Relaxed structures: BiAl0.25Ga0.75O3/NaSbO3 on SrTiO3(001)

Each layer is strained to the substrate's lattice, and an alloy is one ordered cell. In a superlattice, the layers' middles were held while the interfaces relaxed.

A superlattice of the two layers (Al3Bi11Ga8Na13O72Sb13), relaxed in r2SCAN:
120
Lattice="5.524 0 0 0 5.524 0 -0.0079 -0.0103 45.7104" pbc="T T T"
O 3.944 1.294 0.335
O 4.248 4.073 0.338
O 0.255 0.172 1.816
Bi 0.017 2.408 1.843
O 2.311 2.873 1.876
Bi 2.99 5.339 1.901
O 3.911 1.219 3.513
O 4.215 4.066 3.456
Ga 2.761 2.796 3.816
Ga 0.008 5.514 3.808
O 1.139 1.596 4.074
O 1.51 4.308 4.168
Bi 2.784 0.243 5.688
O 3.182 2.614 5.72
Bi 0.109 2.999 5.736
O 5.066 5.426 5.755
O 1.121 1.565 7.29
O 1.557 4.369 7.269
Ga 2.759 2.758 7.6
Al 5.521 5.52 7.6
O 3.962 1.148 7.931
O 4.398 3.951 7.91
O 0.445 0.116 9.459
Bi 5.484 2.512 9.472
O 2.298 2.877 9.487
Bi 2.801 5.292 9.503
O 3.892 1.138 11.082
O 4.369 3.917 11.069
Ga 2.758 2.756 11.4
Ga 5.52 5.518 11.4
O 1.147 1.595 11.731
O 1.624 4.375 11.718
Bi 2.714 0.221 13.298
O 3.218 2.636 13.313
Bi 0.031 3.001 13.328
O 5.071 5.396 13.342
O 1.088 1.568 14.885
O 1.524 4.355 14.857
Ga 2.766 2.782 15.199
Al 5.507 5.506 15.181
O 3.906 1.119 15.496
O 4.333 3.997 15.514
O 0.422 0.135 17.026
Bi 0.044 2.461 17.088
O 2.318 2.83 17.075
Bi 2.86 5.342 17.063
O 3.937 1.158 18.613
O 4.376 3.881 18.777
Ga 0.013 0.007 18.983
Ga 2.758 2.729 18.997
O 1.082 1.628 19.175
O 1.495 4.27 19.34
Bi 0.074 3.045 20.646
Na 2.724 0.156 20.761
O 3.166 2.59 20.935
O 5.057 5.404 20.952
O 1.56 4.293 22.449
O 1.184 1.549 22.509
Sb 5.503 -0.003 22.849
Sb 2.782 2.731 22.842
O 3.945 1.174 23.248
O 4.354 3.92 23.196
O 0.51 0.088 24.739
O 2.258 2.883 24.736
Na 5.484 2.564 24.763
Na 2.807 5.316 24.766
O 3.933 1.171 26.292
O 4.349 3.934 26.291
Sb 2.76 2.751 26.64
Sb -0.001 5.512 26.643
O 1.165 1.574 26.98
O 1.591 4.334 26.991
O 3.254 2.63 28.54
Na 0.039 2.939 28.549
O 5.022 5.394 28.54
Na 2.713 0.178 28.552
O 1.159 1.575 30.098
O 1.587 4.337 30.098
Sb 2.754 2.752 30.443
Sb 5.516 5.514 30.443
O 3.921 1.167 30.788
O 4.349 3.929 30.788
O 0.483 0.107 32.351
Na 5.472 2.565 32.351
O 2.263 2.869 32.351
Na 2.799 5.327 32.351
O 3.921 1.167 33.915
O 4.349 3.929 33.915
Sb 2.754 2.752 34.26
Sb 5.516 5.514 34.26
O 1.159 1.575 34.605
O 1.587 4.337 34.605
Na 2.71 0.177 36.168
O 3.245 2.634 36.168
Na 0.037 2.939 36.168
O 5.025 5.396 36.168
O 1.158 1.57 37.727
O 1.583 4.334 37.724
Sb 2.751 2.75 38.069
Sb 5.515 5.511 38.087
O 3.917 1.164 38.418
O 4.345 3.924 38.419
O 0.475 0.102 39.999
Na 5.466 2.556 39.987
O 2.25 2.87 39.965
Na 2.795 5.327 39.986
O 3.919 1.162 41.541
O 4.348 3.918 41.553
Sb 2.752 2.744 41.855
Sb 5.514 5.509 41.93
O 1.175 1.573 42.236
O 1.597 4.322 42.233
Na 0.011 2.936 43.747
Na 2.773 0.137 43.755
O 3.24 2.619 43.766
O 5.095 5.422 43.822
O 1.58 4.409 45.434
O 1.062 1.662 45.506
Sb 2.692 2.803 45.608
Al 0.073 5.487 45.571
